Relaxed structures from a DFT study of the reaction Si-CH3 + HBr → Si-Br + CH4 of one molecule with one Si-CH3 bond in organosilicate glass (SiCOH) with two methyl groups to three Si (modelled as Si27C18O45H54)

They can include metastable forms, forms that only their symmetry keeps from distorting, and reference structures, such as a clean host or a free molecule. Many lattices were held, and may come from another functional. Learned potentials proposed many of the starting structures, and made any amorphous part.

A cell of the film with the gas or its products, at a minimum along the reaction's path (1 Br, 18 C, 55 H, 45 O and 27 Si atoms), relaxed in r2SCAN+rVV10:
146
Lattice="12.0142 -0.9735 0.2358 -0.9962 12.2226 0.3549 0.2379 0.334 12.0871" pbc="T T T"
O 0.593 6.155 0.321
H 1.14 8.928 0.32
H 6.137 2.986 0.421
H 3.662 1.682 0.634
Si 2.075 5.567 0.601
H 7.816 2.631 0.858
O 4.135 8.825 0.98
Si 11.275 5.443 1.449
H 10.06 9.679 1.418
H 9.295 11.262 1.618
O 7.981 5.996 1.829
H -0.393 8.728 2.034
C 9.82 10.462 2.145
O 10.857 4.055 2.19
O 2.308 5.452 2.192
H 11.531 1.024 2.395
O 5.804 7.36 2.386
H 9.797 1.32 2.528
C -0.516 7.734 2.476
Si 4.672 8.513 2.461
H 10.757 10.881 2.523
Si 7.293 6.999 2.882
O 8.162 8.343 3.038
H 1.612 9.766 2.977
C 10.75 1.399 3.063
H 0.347 7.533 3.119
O 5.272 9.874 3.095
H 3.415 2.814 3.335
H 7.361 3.729 3.257
H 10.618 6.786 3.363
O 3.477 7.989 3.414
H 7.631 1.996 3.535
Si 11.078 3.148 3.527
Si 8.803 9.758 3.507
H 0.652 11.176 3.453
Si 2.102 4.879 3.697
O 0.588 4.314 3.835
C 1.478 10.526 3.751
H 2.391 11.133 3.778
H 5.805 0.288 3.947
H 10.701 0.744 3.938
H 4.383 4.167 3.946
C 7.379 2.945 4.02
C 3.421 3.648 4.044
O 7.585 10.75 3.964
H 1.194 2.051 4.119
O 7.221 6.205 4.281
H 6.371 2.846 4.436
Si 6.055 10.409 4.423
H 0.696 0.396 4.505
O 10.066 3.644 4.695
C 6.166 -0.359 4.753
C 1.291 1.25 4.848
O 2.262 6.115 4.752
O 9.732 9.481 4.815
H 2.335 0.93 4.893
Si 3.127 7.464 4.907
H 3.354 3.251 5.06
Si 8.603 3.333 5.34
H 6.794 0.24 5.417
O -0.276 8.987 5.444
Si 1.167 9.74 5.39
O 6.134 9.195 5.517
Si 7.933 6.197 5.736
O 9.343 6.979 5.653
O 2.29 8.599 5.684
H 4.301 11.525 5.685
O 4.472 7.179 5.766
Si 10.172 8.347 5.881
O 8.168 4.67 6.182
O 8.674 2.088 6.375
H 8.125 11.147 6.418
Si 0.649 1.721 6.502
Si 5.682 7.988 6.49
O 11.092 1.129 6.618
O 1.245 10.841 6.573
O 6.92 6.963 6.742
H 4.796 4.948 6.811
O 1.431 2.999 7.149
H 5.805 3.527 7.128
Si 9.584 1.027 7.205
H 1.212 6.119 7.315
O 9.917 8.92 7.363
C 7.96 11.536 7.427
O 0.787 0.433 7.498
H 4.084 3.491 7.528
C 4.975 4.128 7.512
H 6.899 11.442 7.674
H 2.849 5.748 7.859
O 5.242 8.533 7.945
Si 0.769 11.364 8.044
H 3.736 0.451 8.082
C 1.794 5.683 8.134
H 8.527 10.895 8.108
H 11.101 6.278 8.302
Si 1.229 3.963 8.456
O 9.554 1.477 8.785
O -0.068 10.189 8.792
Si 10.46 8.565 8.867
H 1.632 6.299 9.027
H 9.5 6.32 9.041
C 2.252 11.863 8.989
Br 6.254 0.891 9.062
H 7.627 1.336 9.079
O 11.662 3.045 9.065
C 10.509 6.745 9.098
H 2.971 11.048 9.11
Si 5.42 4.712 9.207
O 5.3 6.326 9.375
Si 5.552 7.912 9.424
O 6.937 4.227 9.523
O 2.031 3.254 9.688
Si 10.378 2.436 9.834
O 7.078 8.244 9.826
O 9.47 9.335 9.898
H 1.974 12.251 9.972
H 10.944 6.445 10.056
O 9.395 3.65 10.254
O 4.462 4.068 10.353
O 4.559 8.639 10.471
H 1.486 9.11 10.648
H 7.183 11.292 10.585
Si 7.935 4.104 10.79
Si 8.129 9.051 10.768
Si 3.084 3.434 10.911
H 11.475 0.601 11.057
H 4.04 1.176 11.177
C 10.888 1.486 11.325
O 8.051 5.609 11.386
C 7.433 10.618 11.409
C 2.031 9.421 11.543
H 2.224 10.495 11.468
C 3.395 1.833 11.766
H 7.2 1.941 11.769
Si 3.606 8.512 11.776
H 10.012 1.161 11.896
H 2.458 1.306 11.977
H 11.499 2.122 11.976
O 2.446 4.453 12.009
O 8.563 8.097 12.019
H 6.52 10.441 11.988
C 7.336 2.97 12.116
O 3.39 6.923 12.06
H 8.159 11.123 12.052
Si 8.809 6.557 12.422
O 10.38 6.199 12.456

A cell of the film with the gas or its products, at a minimum along the reaction's path (1 Br, 18 C, 55 H, 45 O and 27 Si atoms), relaxed in r2SCAN+rVV10:
146
Lattice="12.0142 -0.9735 0.2358 -0.9962 12.2226 0.3549 0.2379 0.334 12.0871" pbc="T T T"
O 0.612 5.966 0.238
H 5.242 4.715 0.41
H 3.609 1.52 0.483
Si 2.104 5.393 0.503
O 4.182 8.737 0.861
H 4.617 3.403 1.441
C 5.281 4.268 1.404
Si 11.306 5.338 1.355
H 10.101 9.712 1.378
H 6.299 3.947 1.61
H 9.271 11.265 1.559
O 8.079 5.939 1.79
H -0.339 8.678 1.778
H 4.964 5.005 2.139
O 2.301 5.178 2.088
C 9.821 10.49 2.097
O 10.858 4.03 2.206
H 11.392 0.99 2.333
O 5.91 7.355 2.285
C -0.447 7.713 2.283
Si 4.717 8.442 2.345
H 9.676 1.343 2.515
H 10.736 10.946 2.483
Si 7.379 6.963 2.811
H 1.692 9.709 2.846
H 0.442 7.545 2.901
C 10.641 1.369 3.032
O 8.253 8.306 2.962
O 5.239 9.826 2.996
H 10.714 6.807 3.201
O 3.528 7.844 3.261
H 0.731 11.121 3.31
H 3.418 2.626 3.441
H 7.404 3.595 3.397
Si 8.817 9.749 3.45
Si 11.057 3.091 3.522
Si 2.099 4.714 3.631
C 1.554 10.472 3.618
H 2.467 11.076 3.647
H 7.698 1.876 3.703
H 5.83 0.277 3.837
O 0.582 4.174 3.802
H 10.593 0.693 3.891
O 7.554 10.687 3.895
H 1.089 1.871 3.972
C 3.372 3.483 4.117
H 4.354 3.969 4.109
C 7.436 2.828 4.176
O 7.286 6.176 4.213
Si 6.015 10.359 4.328
H 0.62 0.227 4.433
H 6.43 2.73 4.595
O 2.265 6.016 4.602
H 2.279 0.777 4.707
C 1.233 1.09 4.716
O 10.108 3.608 4.734
Si 3.148 7.348 4.757
O 9.74 9.501 4.766
C 5.125 11.818 4.997
H 3.179 3.124 5.131
Si 1.225 9.677 5.25
O -0.242 8.974 5.291
H 6.72 0.156 5.364
Si 8.676 3.304 5.448
O 6.061 9.153 5.431
O 2.319 8.502 5.516
H 4.213 11.482 5.505
O 9.375 6.998 5.606
O 4.486 7.061 5.633
Si 7.978 6.194 5.679
Si 10.222 8.358 5.802
O 8.222 4.692 6.189
Si 0.685 1.6 6.393
Si 5.65 7.915 6.38
O 1.336 10.743 6.46
H 7.809 11.222 6.467
O 11.102 0.897 6.586
O 8.807 2.157 6.583
H 5.145 4.737 6.618
O 6.931 6.956 6.651
O 1.443 2.942 6.94
H 5.842 3.188 7.112
H 1.336 6.084 7.17
Si 9.645 0.96 7.304
O 10.04 8.937 7.293
O 0.998 0.387 7.437
H 4.119 3.499 7.356
C 5.111 3.957 7.383
H 3 5.628 7.539
C 7.795 11.565 7.506
O 5.174 8.41 7.844
H 4.035 0.223 7.913
C 1.975 5.601 7.916
Si 0.933 11.285 7.948
H 6.757 11.6 7.854
H 8.332 10.814 8.093
H 11.26 6.25 8.179
Si 1.357 3.903 8.258
O 0.052 10.157 8.73
H 1.931 6.2 8.835
Si 10.582 8.529 8.785
C 2.489 11.684 8.834
O 9.825 1.31 8.884
O 11.818 3.051 8.948
H 9.642 6.269 8.877
H 3.136 10.807 8.941
C 10.647 6.702 8.967
Si 5.536 4.577 9.068
O 5.418 6.187 9.239
Si 5.6 7.784 9.291
O 2.193 3.162 9.449
O 7.069 4.104 9.371
O 7.134 8.175 9.607
Si 10.608 2.4 9.803
O 9.557 9.223 9.837
H 2.281 12.095 9.823
H 11.06 6.387 9.931
O 9.578 3.629 10.115
O 4.595 3.919 10.214
O 4.632 8.445 10.398
H 1.562 8.93 10.49
H 7.25 11.164 10.542
Si 8.079 3.914 10.6
Si 8.176 8.902 10.629
Si 3.182 3.316 10.729
H 4.146 1.07 11.023
H 11.833 0.748 11.125
H 2.268 10.342 11.289
C 7.479 10.444 11.334
C 11.215 1.624 11.353
C 2.083 9.269 11.39
O 8.036 5.261 11.476
C 3.435 1.697 11.568
H 2.492 1.15 11.672
Si 3.653 8.37 11.687
Br 7.424 2.166 11.809
O 2.509 4.341 11.798
O 8.531 7.839 11.812
H 11.819 2.335 11.927
H 6.558 10.247 11.893
H 10.376 1.304 11.978
O 3.413 6.802 12.043
H 8.196 10.92 12.008
H 1.41 9.126 12.241
O 10.408 6.029 12.336
Si 8.831 6.356 12.348

A cell of the film after the reaction, with the volatile product taken out (1 Br, 17 C, 51 H, 45 O and 27 Si atoms), relaxed in r2SCAN+rVV10:
141
Lattice="12.0142 -0.9735 0.2358 -0.9962 12.2226 0.3549 0.2379 0.334 12.0871" pbc="T T T"
O 0.618 6.044 0.253
H 3.663 1.569 0.489
Si 2.099 5.436 0.491
O 4.21 8.658 0.867
H 10.07 9.622 1.32
Si 11.296 5.367 1.363
H 9.308 11.205 1.533
O 8.029 5.925 1.726
H -0.355 8.681 1.871
O 2.371 5.308 2.074
C 9.836 10.402 2.052
O 10.859 4.018 2.157
H 11.489 0.955 2.309
C -0.482 7.701 2.342
O 5.848 7.237 2.358
Si 4.716 8.39 2.365
H 10.776 10.817 2.426
H 9.764 1.294 2.459
Si 7.357 6.906 2.809
O 8.202 8.269 2.95
H 1.672 9.687 2.869
C 10.722 1.341 2.988
H 0.388 7.51 2.979
O 5.302 9.772 2.966
H 10.661 6.78 3.24
H 3.436 2.67 3.251
H 7.436 3.576 3.295
O 3.503 7.891 3.307
Si 8.826 9.695 3.417
H 0.771 11.13 3.363
Si 11.1 3.075 3.466
H 7.711 1.861 3.632
Si 2.15 4.751 3.586
C 1.577 10.448 3.648
O 0.633 4.199 3.719
H 2.51 11.021 3.666
H 5.836 0.217 3.799
H 4.426 4.012 3.844
H 10.667 0.68 3.858
C 3.456 3.512 3.949
O 7.595 10.672 3.868
H 1.149 1.926 4.02
C 7.462 2.824 4.089
O 7.35 6.099 4.2
Si 6.061 10.322 4.301
H 0.693 0.268 4.439
H 6.456 2.741 4.514
O 2.308 5.996 4.631
O 10.149 3.565 4.688
O 9.753 9.438 4.728
H 2.338 0.834 4.761
C 1.287 1.134 4.753
Si 3.161 7.349 4.796
H 3.38 3.129 4.97
C 5.157 11.776 4.964
H 6.76 0.134 5.308
O -0.222 8.964 5.326
Si 1.245 9.665 5.285
Si 8.701 3.266 5.378
O 6.127 9.117 5.405
H 4.26 11.438 5.497
O 9.412 6.954 5.622
O 2.323 8.48 5.578
Si 8.019 6.141 5.674
O 4.512 7.064 5.65
Si 10.234 8.332 5.802
O 8.266 4.634 6.171
Si 0.699 1.611 6.426
Si 5.704 7.899 6.375
H 7.853 11.151 6.437
O 8.8 2.081 6.475
O 1.357 10.753 6.475
O 11.109 0.855 6.608
O 6.964 6.907 6.634
H 5.069 4.766 6.664
O 1.405 2.975 6.985
H 5.798 3.226 7.139
H 1.275 6.096 7.227
Si 9.623 0.919 7.263
O 10.028 8.941 7.279
H 4.069 3.505 7.398
C 5.055 3.979 7.423
O 1.038 0.401 7.466
C 7.796 11.513 7.467
H 2.926 5.658 7.664
O 5.257 8.426 7.835
H 6.745 11.543 7.773
H 4.069 0.184 7.971
C 1.887 5.622 8.002
Si 0.952 11.283 7.966
H 8.317 10.778 8.088
H 11.192 6.257 8.188
Si 1.281 3.914 8.317
O 0.048 10.154 8.72
O 9.726 1.313 8.839
Si 10.568 8.552 8.777
H 1.8 6.223 8.915
H 9.589 6.311 8.92
C 2.503 11.647 8.875
O 11.735 3.029 8.993
C 10.602 6.726 8.984
H 3.134 10.759 8.982
Si 5.481 4.597 9.11
O 5.45 6.213 9.246
Si 5.634 7.809 9.299
O 6.98 4.042 9.447
O 2.109 3.167 9.511
O 7.158 8.196 9.663
Si 10.507 2.358 9.808
O 9.561 9.287 9.82
H 11.031 6.415 9.942
H 2.288 12.049 9.867
O 9.486 3.577 10.175
O 4.494 4.01 10.254
O 4.636 8.488 10.37
H 1.565 9.012 10.53
H 7.208 11.217 10.474
Si 8.193 8.984 10.643
Si 8.026 4.008 10.66
Si 3.116 3.34 10.774
H 4.13 1.109 11.02
H 11.702 0.647 11.094
C 11.076 1.513 11.336
O 8.065 5.481 11.306
C 7.474 10.541 11.293
C 2.106 9.296 11.437
H 2.307 10.37 11.392
C 3.439 1.728 11.599
Si 3.668 8.363 11.664
H 2.512 1.166 11.756
H 10.214 1.17 11.917
O 2.431 4.331 11.87
O 3.416 6.778 11.929
O 8.587 7.988 11.877
H 6.573 10.346 11.884
H 8.194 11.065 11.927
H 11.656 2.199 11.963
Br 7.339 2.565 12.204
O 10.41 6.094 12.343
Si 8.842 6.461 12.317
H 1.445 9.118 12.291

A cell of the film after the reaction, with the volatile product taken out (1 Br, 17 C, 51 H, 45 O and 27 Si atoms), relaxed in r2SCAN+rVV10:
141
Lattice="12.0142 -0.9735 0.2358 -0.9962 12.2226 0.3549 0.2379 0.334 12.0871" pbc="T T T"
O 0.603 6.038 0.247
H 3.727 1.6 0.459
Si 2.089 5.447 0.492
O 4.203 8.68 0.862
H 10.075 9.657 1.33
Si 11.285 5.376 1.36
H 9.309 11.238 1.54
O 8.021 5.949 1.734
H -0.359 8.693 1.861
O 2.354 5.319 2.076
C 9.835 10.436 2.061
O 10.845 4.034 2.163
H 11.463 0.97 2.336
C -0.484 7.714 2.334
O 5.845 7.27 2.36
Si 4.706 8.417 2.362
H 10.771 10.852 2.441
H 9.74 1.319 2.482
Si 7.353 6.936 2.812
O 8.203 8.296 2.949
H 1.655 9.712 2.87
C 10.698 1.364 3.011
H 0.392 7.523 2.965
O 5.283 9.802 2.965
H 10.665 6.795 3.24
H 3.418 2.688 3.26
H 7.415 3.599 3.322
O 3.49 7.912 3.298
Si 8.819 9.725 3.42
H 0.718 11.132 3.366
Si 11.084 3.1 3.478
Si 2.135 4.772 3.591
C 1.545 10.474 3.646
H 7.698 1.885 3.66
O 0.617 4.221 3.73
H 2.462 11.072 3.655
H 5.826 0.25 3.797
H 4.411 4.03 3.849
H 10.639 0.709 3.886
O 7.581 10.698 3.864
H 1.134 1.949 4.021
C 3.439 3.532 3.957
C 7.448 2.848 4.118
O 7.341 6.132 4.205
Si 6.046 10.352 4.298
H 0.674 0.293 4.446
H 6.445 2.762 4.548
O 2.296 6.022 4.63
O 10.135 3.6 4.698
O 9.742 9.473 4.735
H 2.323 0.854 4.756
C 1.274 1.158 4.755
Si 3.15 7.374 4.79
H 3.364 3.151 4.978
C 5.145 11.807 4.961
H 6.75 0.162 5.306
O -0.235 8.991 5.334
Si 1.233 9.69 5.285
Si 8.693 3.3 5.398
O 6.111 9.15 5.406
H 4.248 11.47 5.494
O 9.399 6.988 5.627
O 4.502 7.092 5.644
O 2.312 8.506 5.572
Si 8.007 6.176 5.68
Si 10.222 8.365 5.808
O 8.255 4.671 6.183
Si 0.697 1.639 6.43
Si 5.688 7.93 6.373
H 7.839 11.196 6.448
O 8.804 2.125 6.504
O 1.352 10.777 6.477
O 11.108 0.886 6.618
O 6.951 6.943 6.636
H 5.069 4.79 6.655
O 1.408 3.004 6.983
H 5.801 3.25 7.129
H 1.298 6.128 7.231
Si 9.625 0.954 7.281
O 10.017 8.974 7.285
H 4.073 3.528 7.392
C 5.058 4.003 7.415
O 1.041 0.43 7.47
C 7.788 11.553 7.481
H 2.944 5.685 7.683
O 5.236 8.454 7.833
H 6.739 11.588 7.792
H 4.072 0.197 7.976
C 1.901 5.649 8.009
Si 0.949 11.308 7.968
H 8.308 10.811 8.095
H 11.19 6.288 8.188
Si 1.289 3.941 8.317
O 0.041 10.183 8.721
Si 10.56 8.581 8.782
O 9.74 1.339 8.859
H 1.805 6.246 8.924
H 9.586 6.336 8.919
C 2.501 11.663 8.879
O 11.743 3.064 8.992
C 10.598 6.754 8.984
H 3.128 10.772 8.987
Si 5.487 4.623 9.1
O 5.458 6.239 9.236
Si 5.624 7.836 9.294
O 6.985 4.064 9.437
O 2.116 3.189 9.508
O 7.145 8.236 9.657
Si 10.518 2.398 9.817
O 9.554 9.313 9.827
H 11.027 6.444 9.942
H 2.284 12.065 9.87
O 9.491 3.616 10.169
O 4.499 4.044 10.246
O 4.619 8.502 10.367
H 1.551 9.034 10.531
H 7.22 11.251 10.5
Si 8.184 9.007 10.647
Si 8.025 4.024 10.655
Si 3.127 3.362 10.767
H 4.156 1.137 10.987
H 11.74 0.722 11.122
O 8.044 5.487 11.321
C 7.473 10.561 11.312
C 11.093 1.575 11.355
C 2.092 9.313 11.44
H 2.292 10.388 11.402
C 3.476 1.752 11.583
Si 3.656 8.381 11.665
H 2.558 1.183 11.768
H 10.236 1.217 11.934
O 2.44 4.343 11.871
O 3.402 6.798 11.936
O 8.575 7.995 11.868
H 6.566 10.367 11.893
H 11.656 2.278 11.98
H 8.194 11.071 11.957
Br 7.348 2.554 12.18
O 10.397 6.103 12.342
Si 8.829 6.473 12.321
H 1.432 9.129 12.293

A cell of the film with the gas or its products, at a minimum along the reaction's path (1 Br, 18 C, 55 H, 45 O and 27 Si atoms), relaxed in r2SCAN+rVV10:
146
Lattice="12.0142 -0.9735 0.2358 -0.9962 12.2226 0.3549 0.2379 0.334 12.0871" pbc="T T T"
O 0.599 6.181 0.312
H 6.169 3.013 0.437
H 3.634 1.698 0.631
Si 2.075 5.574 0.581
H 7.848 2.632 0.85
O 4.142 8.833 0.961
Si 11.279 5.469 1.437
H 10.076 9.682 1.413
H 9.293 11.256 1.6
O 7.977 5.998 1.802
H -0.378 8.747 2.033
C 9.824 10.467 2.135
O 10.852 4.08 2.171
O 2.312 5.439 2.169
H 11.52 1.047 2.349
O 5.804 7.364 2.372
Si 4.674 8.52 2.443
H 9.786 1.339 2.493
C -0.506 7.752 2.471
H 10.754 10.898 2.515
Si 7.295 7.001 2.86
C 10.741 1.415 3.025
O 8.166 8.345 3.015
H 1.614 9.769 2.959
H 0.358 7.544 3.111
O 5.273 9.879 3.079
H 7.342 3.741 3.236
H 3.412 2.814 3.348
H 10.629 6.806 3.359
O 3.476 7.996 3.392
H 0.656 11.181 3.431
H 7.62 2.007 3.501
Si 11.07 3.161 3.501
Si 8.805 9.758 3.492
Si 2.095 4.882 3.68
C 1.48 10.53 3.731
O 0.578 4.323 3.814
H 2.394 11.135 3.758
H 5.828 0.302 3.924
H 10.697 0.754 3.894
O 7.587 10.75 3.949
C 7.365 2.952 3.993
H 4.372 4.169 3.964
H 1.175 2.05 4.085
C 3.408 3.652 4.05
O 7.23 6.208 4.258
H 6.359 2.845 4.411
Si 6.056 10.413 4.408
H 0.675 0.395 4.471
C 6.169 -0.352 4.733
O 10.055 3.647 4.67
O 2.252 6.127 4.725
C 1.272 1.248 4.814
O 9.728 9.477 4.802
H 2.316 0.928 4.856
Si 3.125 7.469 4.884
H 3.326 3.262 5.068
Si 8.591 3.334 5.313
H 6.79 0.24 5.412
O -0.273 8.996 5.433
Si 1.171 9.748 5.372
O 6.13 9.197 5.5
O 9.349 6.976 5.642
H 4.291 11.537 5.648
Si 7.935 6.197 5.717
O 4.471 7.176 5.74
O 2.293 8.607 5.665
Si 10.173 8.347 5.87
O 8.162 4.669 6.162
O 8.659 2.085 6.343
H 8.129 11.147 6.387
Si 0.633 1.718 6.469
Si 5.679 7.985 6.469
O 11.079 1.136 6.59
O 1.254 10.851 6.553
O 6.92 6.964 6.719
H 4.776 4.941 6.806
O 1.428 2.987 7.119
H 5.816 3.539 7.106
Si 9.571 1.027 7.174
H 1.207 6.099 7.275
O 9.917 8.919 7.352
C 7.951 11.534 7.394
O 0.765 0.428 7.462
H 4.1 3.47 7.525
C 4.979 4.123 7.502
H 6.887 11.439 7.627
H 2.841 5.742 7.834
O 5.239 8.525 7.925
Si 0.767 11.376 8.019
H 3.717 0.495 8.064
C 1.784 5.671 8.101
H 8.51 10.893 8.082
H 11.124 6.286 8.287
Si 1.229 3.95 8.427
O 9.537 1.476 8.754
O -0.057 10.194 8.77
Si 10.471 8.567 8.853
O 11.664 3.021 9.043
H 1.612 6.291 8.989
H 9.522 6.316 9.029
C 2.24 11.899 8.966
Br 6.253 0.89 9.058
H 7.629 1.329 9.068
C 10.529 6.747 9.085
H 2.968 11.091 9.088
Si 5.429 4.706 9.197
O 5.323 6.322 9.359
Si 5.567 7.909 9.401
O 6.942 4.213 9.519
H 2.952 0.059 9.594
O 2.042 3.248 9.655
Si 10.375 2.418 9.808
O 7.096 8.25 9.785
O 9.488 9.338 9.89
H 10.968 6.45 10.042
O 9.406 3.639 10.238
O 4.464 4.074 10.344
O 4.583 8.633 10.459
H 7.213 11.311 10.545
H 1.507 9.115 10.613
Si 8.133 9.059 10.741
Si 7.95 4.103 10.779
Si 3.081 3.441 10.889
H 11.432 0.538 10.996
H 4.035 1.185 11.179
C 10.874 1.436 11.283
O 8.077 5.614 11.355
H 2.255 10.501 11.424
C 7.427 10.626 11.37
C 2.051 9.429 11.508
C 3.382 1.845 11.756
H 7.2 1.955 11.773
Si 3.62 8.513 11.757
H 9.993 1.127 11.855
H 11.507 2.044 11.938
H 6.49 10.447 11.908
H 2.442 1.319 11.956
O 2.425 4.467 11.97
O 3.399 6.926 12.049
O 8.546 8.108 12.001
H 8.128 11.118 12.049
C 7.357 2.982 12.118
O 10.389 6.239 12.445
Si 8.813 6.571 12.4
H 1.393 9.283 12.37

A cell of the film with the gas or its products, at a minimum along the reaction's path (1 Br, 18 C, 55 H, 45 O and 27 Si atoms), relaxed in r2SCAN+rVV10:
146
Lattice="12.0142 -0.9735 0.2358 -0.9962 12.2226 0.3549 0.2379 0.334 12.0871" pbc="T T T"
O 0.533 6.115 0.235
H 10.093 1.357 0.337
H 11.49 2.441 0.448
Si 2.027 5.524 0.432
H 1.196 8.964 0.363
H 3.484 1.676 0.553
H 7.731 2.445 0.774
O 4.211 8.775 0.859
Si 11.214 5.539 1.31
H 9.854 9.893 1.417
H 8.915 11.381 1.562
H -0.451 8.851 1.826
O 8.114 6.168 1.867
O 2.326 5.272 1.999
O 10.704 4.209 2.106
C 9.558 10.688 2.109
C -0.508 7.862 2.291
O 5.844 7.407 2.407
Si 4.688 8.537 2.367
H 10.458 11.229 2.414
H 11.067 1.106 2.586
H 9.376 1.592 2.729
Si 7.339 7.097 2.917
H 0.411 7.697 2.863
H 1.595 10.001 2.859
O 5.215 9.957 2.939
O 8.126 8.481 3.137
C 10.351 1.631 3.223
H 10.684 6.904 3.249
O 3.461 8.015 3.28
H 3.189 2.677 3.451
Si 10.922 3.363 3.476
Si 2.014 4.841 3.531
Si 8.68 9.95 3.547
H 0.721 11.422 3.454
O 0.487 4.315 3.624
C 1.524 10.716 3.686
H 2.465 11.272 3.72
H 7.444 3.163 3.929
H 5.742 0.434 3.979
H 4.241 3.989 4.016
C 3.228 3.574 4.077
O 7.41 10.845 4.054
H 10.274 1.075 4.163
O 7.296 6.24 4.283
H 0.651 2.127 4.351
Si 5.854 10.455 4.357
O 2.128 6.151 4.494
H 0.249 0.41 4.567
H 7.98 1.643 4.668
O 10.115 4.09 4.688
Si 3.032 7.457 4.739
O 9.703 9.77 4.801
H 1.881 0.995 4.935
C 7.666 2.668 4.883
C 0.819 1.251 4.976
H 3.048 3.276 5.115
C 4.915 11.86 5.064
O -0.309 9.14 5.18
Si 1.165 9.827 5.261
O 5.792 9.18 5.371
H 3.943 11.509 5.429
H 6.74 2.622 5.459
O 2.219 8.613 5.511
H 6.444 0.061 5.564
O 4.315 7.075 5.662
O 9.247 7.324 5.692
Si 8.962 3.65 5.752
Si 7.926 6.415 5.762
Si 10.205 8.61 5.812
O 8.3 4.988 6.383
Si 5.458 7.977 6.388
O 1.233 10.828 6.531
H 7.832 10.914 6.544
Si 0.308 1.535 6.715
H 5.194 4.784 6.704
O 6.776 7.08 6.673
O 9.678 2.893 7
O 10.673 0.475 7.055
H 2.815 5.414 7.076
H 1.192 6.103 7.11
O 0.759 3.01 7.245
H 7.755 9.277 7.244
H 5.81 3.227 7.285
O 10.216 9.169 7.316
C 7.557 10.331 7.422
H 4.1 3.619 7.477
C 5.109 4.038 7.499
O 0.986 0.417 7.671
C 1.945 5.584 7.711
H 6.505 10.473 7.657
Si 9.682 1.505 7.813
H 4.076 0.179 7.904
O 5.011 8.472 7.859
Br 7.533 0.972 7.998
H 11.194 6.345 8.038
Si 0.923 11.306 8.064
H 8.177 10.659 8.253
Si 1.225 4.049 8.412
H 2.245 6.257 8.524
H 9.574 6.362 8.742
Si 10.595 8.598 8.803
C 10.589 6.763 8.852
O 0.079 10.161 8.868
C 2.534 11.67 8.866
H 3.155 10.772 8.956
Si 5.528 4.698 9.169
O 10.179 1.625 9.334
O -0.052 4.51 9.309
O 5.308 6.301 9.311
Si 5.494 7.898 9.314
O 2.265 3.237 9.378
O 7.069 4.288 9.487
O 7.03 8.275 9.654
H 10.993 6.38 9.794
O 9.517 9.237 9.833
H 2.393 12.102 9.859
Si 10.716 2.832 10.299
O 4.608 4.006 10.325
O 9.526 3.916 10.431
O 4.52 8.623 10.376
H 6.931 11.201 10.364
Si 8.1 9.059 10.609
Si 3.152 3.423 10.729
H 1.438 9.176 10.684
Si 7.972 4.146 10.826
H 4.084 1.181 11.126
C 7.442 10.677 11.175
H 7.446 1.822 11.458
H 2.253 10.529 11.486
H 8.253 11.323 11.526
C 3.355 1.827 11.624
O 7.882 5.593 11.556
C 2.04 9.458 11.552
H 11.874 1.217 11.696
H 2.409 1.282 11.703
O 2.391 4.478 11.707
Si 3.597 8.504 11.697
C 11.208 2.066 11.889
C 7.374 2.804 11.941
O 8.417 8.136 11.918
O 3.333 6.921 11.957
H 6.725 10.537 11.991
H 6.329 2.97 12.215
O 10.339 6.311 12.295
Si 8.756 6.637 12.395
